Relaxed structures: GaAs0.9375P0.0625/Al0.125Ga0.875As0.875P0.125 on GaAs(001)

Each layer is strained to the substrate's lattice, and an alloy is one quasirandom cell.

A superlattice of the two layers (Al3As45Ga45P3), relaxed in r2SCAN:
96
Lattice="7.9917 0 0 0 7.9917 0 0 0 33.68" pbc="T T T"
Ga 3.995 0 0.709
Ga 0.002 3.999 0.696
Ga 3.994 3.996 0.708
Ga 0.001 7.989 0.7
As 1.994 0 2.113
As 5.998 0 2.111
As 1.994 3.995 2.112
As 5.998 3.996 2.109
Ga 1.992 1.998 3.522
Ga 6 1.998 3.521
Ga 1.995 5.994 3.517
Ga 5.996 5.993 3.516
As 0 1.998 4.947
As 3.996 1.998 4.92
As 0 5.994 4.928
As 3.996 5.994 4.919
Ga 3.996 -0.001 6.326
Ga 3.996 3.996 6.326
Ga 0 7.98 6.35
Ga 0 4.007 6.35
As 2.009 4.006 7.748
As 5.983 4.006 7.747
As 2.009 7.982 7.748
As 5.983 7.982 7.747
Ga 2.002 1.998 9.137
Ga 5.99 1.998 9.136
Ga 2.047 5.994 9.177
Ga 5.945 5.994 9.177
As 0 1.998 10.54
As 3.996 1.998 10.546
As 0 5.993 10.537
P 3.996 5.993 10.545
Ga 0 3.999 11.944
Ga 3.997 4.042 11.911
Ga 3.997 7.945 11.911
Ga 0 7.988 11.943
As 2.008 4.005 13.336
As 5.985 4.005 13.339
As 2.006 7.982 13.336
As 5.986 7.982 13.338
Ga 2.007 1.998 14.735
Ga 5.985 1.998 14.738
Ga 2 5.993 14.755
Ga 5.993 5.993 14.76
As 0.003 1.994 16.142
As 3.994 1.995 16.162
As 0.003 5.998 16.164
As 3.994 5.996 16.168
Al 0.006 0.004 17.569
Ga 3.991 0.001 17.582
Ga 0.001 3.992 17.559
Ga 3.996 3.994 17.57
As 1.992 0 18.998
As 6 0 18.975
As 1.995 3.995 18.977
As 5.998 3.995 18.972
Ga 1.998 2.009 20.4
Ga 5.995 1.998 20.382
Ga 1.994 5.983 20.403
Ga 5.998 5.993 20.383
As 4.006 2.008 21.795
As 7.983 2.006 21.801
As 4.007 5.983 21.793
As 7.982 5.985 21.815
Ga 7.989 0.008 23.202
Ga 4.043 3.997 23.218
Ga 7.945 3.987 23.237
Ga 3.999 7.99 23.18
As 2.008 0.013 24.596
As 5.984 0.006 24.597
As 2.008 3.985 24.59
P 5.984 3.988 24.594
Ga 5.989 5.945 25.943
Al 2.044 2.005 26.018
Ga 5.947 2.045 25.976
Ga 2 5.99 25.972
P 4.006 2.009 27.362
As 7.982 2.006 27.357
As 4.003 5.986 27.365
As 7.982 5.988 27.364
Ga 4.008 0.047 28.722
Ga 3.998 3.952 28.738
Al 7.978 0.006 28.757
Ga 7.99 3.993 28.772
As 2.005 0.01 30.138
As 5.985 0.008 30.162
As 2.007 3.987 30.161
As 5.985 3.989 30.166
Ga 2.001 1.994 31.572
Ga 5.991 1.998 31.579
Ga 2.008 5.999 31.551
Ga 5.983 5.995 31.563
As 0.002 1.996 32.976
As 3.994 1.997 32.983
As 0.003 5.996 32.958
As 3.992 5.995 32.98
